Relaxed structures: InAs/Al0.4375Ga0.5625As0.25Sb0.75 on InP(001)

Each layer is strained to the substrate's lattice, and an alloy is one quasirandom cell.

A superlattice of the two layers (Al12As29Ga12In24Sb19), relaxed in r2SCAN:
96
Lattice="8.3226 0 0 0 8.3226 0 0 0 37.3243" pbc="T T T"
In 0.024 4.187 0.788
In 4.13 4.172 0.822
In 8.311 8.294 0.839
In 4.167 8.318 0.871
As 2.067 4.171 2.409
As 6.248 4.171 2.357
As 2.068 8.314 2.413
As 6.249 8.316 2.426
In 2.072 2.081 3.976
In 6.247 2.102 3.963
In 2.077 6.243 3.994
In 6.243 6.224 3.979
As 4.163 2.086 5.538
As 8.318 2.086 5.552
As 4.164 6.239 5.554
As 8.318 6.239 5.56
In 4.164 0.006 7.118
In 8.32 0.004 7.126
In 0.001 4.161 7.132
In 4.161 4.158 7.125
As 2.083 0.003 8.698
As 6.24 0.003 8.698
As 2.083 4.161 8.699
As 6.24 4.161 8.698
In 2.082 2.085 10.274
In 6.244 2.082 10.271
In 2.084 6.241 10.272
In 6.242 6.242 10.27
As 0 2.089 11.846
As 4.165 2.089 11.845
As 0 6.236 11.842
As 4.165 6.237 11.847
In 0.005 0 13.404
In 4.161 0.004 13.406
In 4.177 4.161 13.43
In 8.312 4.163 13.431
As 2.083 0.003 14.977
As 6.245 0.004 14.97
As 2.085 4.161 14.987
As 6.244 4.162 15.031
In 2.089 6.247 16.546
In 2.084 2.079 16.554
In 6.244 2.05 16.578
In 6.241 6.277 16.571
As 0.016 6.268 18.143
As 0.014 2.059 18.16
As 4.153 2.056 18.162
As 4.154 6.267 18.15
Al 4.172 4.17 19.45
Al 8.319 4.172 19.438
Al 0.088 8.316 19.525
Ga 4.099 8.314 19.557
Sb 2.078 4.171 21.008
As 2.078 8.313 20.984
Sb 6.25 4.17 21.058
Sb 6.255 8.315 21.063
Al 2.084 1.967 22.449
Ga 2.072 6.343 22.475
Al 6.246 2.082 22.643
Ga 6.252 6.243 22.649
Sb 0.074 2.064 24.132
Sb 4.097 2.065 24.13
Sb 4.101 6.259 24.118
Sb 0.062 6.258 24.163
Ga 0.104 0.019 25.742
Al 0.135 4.138 25.739
Ga 4.047 4.165 25.683
Ga 4.063 8.319 25.706
As 2.103 0.015 27.179
Sb 6.224 0.023 27.179
As 2.113 4.14 27.195
Sb 6.216 4.141 27.187
Ga 2.092 6.247 28.517
Al 2.17 2.071 28.596
Ga 6.235 6.261 28.706
Ga 6.128 2.064 28.795
As 4.084 2.047 30.176
Sb 0.041 2.062 30.172
Sb 0.06 6.267 30.166
Sb 4.103 6.254 30.179
Al 4.118 4.042 31.615
Ga 4.052 0.078 31.701
Al 0.021 4.165 31.716
Al 0.125 0.003 31.8
Sb 6.215 0.02 33.217
Sb 6.203 4.142 33.222
As 2.109 0.022 33.252
Sb 2.102 4.145 33.285
Ga 2.108 6.349 34.722
Al 2.084 1.964 34.767
Al 6.235 2.078 34.843
Ga 6.196 6.246 34.776
Sb 0.004 6.267 36.281
Sb 0.02 2.053 36.368
Sb 4.137 2.059 36.382
Sb 4.138 6.27 36.354
